Relaxed structures from a DFT study of the aqueous cleavage of the Si-Si bond of Si(OH)3-SiH3 (a cluster model of silicon) by water; 1 further explicit water

They can include metastable forms and fragments. Learned potentials proposed many of the starting structures.

The reactants' complex (10 H, 5 O and 2 Si atoms, singlet), relaxed in B3LYP-D4 in a continuum of water:
17
pbc="F F F"
O 1.347 0.911 0.854
Si 0.948 -0.683 0.835
O -0.495 -0.977 1.566
O 2.135 -1.363 1.754
Si 0.912 -1.511 -1.36
O -0.616 2.438 -0.323
O -2.459 0.448 0.365
H 0.706 1.53 0.427
H -1.286 -0.535 1.155
H 2.124 -2.323 1.887
H 0.656 -2.977 -1.376
H 2.199 -1.257 -2.061
H -0.174 -0.848 -2.133
H -0.786 3.307 0.074
H -0.487 2.614 -1.269
H -1.91 1.197 0.04
H -2.814 0.029 -0.435

The products' complex (10 H, 5 O and 2 Si atoms, singlet), relaxed in B3LYP-D4 in a continuum of water:
17
pbc="F F F"
O 0.472 0.225 -1.018
Si -1.044 0.801 -1.042
O -0.844 2.375 -0.629
O -2.071 -0.003 -0.049
Si 1.463 0.167 2.287
O 0.944 -2.414 -0.952
O -1.807 0.629 -2.483
H 0.62 -0.758 -1.013
H -1.618 2.957 -0.659
H -1.861 -0.032 0.896
H -0.001 0.399 2.233
H 1.785 -1.14 1.665
H 1.894 0.147 3.708
H 1.095 -2.659 -0.025
H 0.185 -2.953 -1.228
H 2.174 1.257 1.579
H -1.386 1.002 -3.271

An intermediate (10 H, 5 O and 2 Si atoms, singlet), relaxed in B3LYP-D4 in a continuum of water:
17
pbc="F F F"
O -1.44 0.166 -0.11
Si 0.146 0.348 0.406
O 1.283 -0.702 -0.236
O 0.635 1.891 0.842
Si -0.059 -0.622 2.613
O 0.38 1.179 -1.467
O -0.274 -0.475 -3.46
H -2.044 -0.204 0.55
H 1.494 -1.466 0.32
H 0.713 2.045 1.794
H 0.193 -2.095 2.628
H 0.9 -0.036 3.599
H -1.418 -0.436 3.209
H -0.152 1.981 -1.593
H 0.132 0.562 -2.212
H 0.475 -1.041 -3.707
H -0.964 -1.094 -3.174

An intermediate (10 H, 5 O and 2 Si atoms, singlet), relaxed in B3LYP-D4 in a continuum of water:
17
pbc="F F F"
O -2.312 -2.311 0.883
Si -0.949 -1.562 0.4
O 0.117 -2.796 0.314
O -1.179 -0.722 -0.958
Si 1.316 1.068 -2.015
O 0.268 1.93 1.199
O -0.437 -0.453 1.541
H -3.122 -1.792 1
H 1.022 -2.618 0.018
H -0.398 -0.186 -1.355
H 1.276 2.091 -3.14
H 1.64 2.1 -0.907
H 2.754 0.606 -2.192
H -0.516 2.506 1.112
H 0.763 1.963 0.324
H -0.189 -0.764 2.428
H -0.055 0.942 1.348
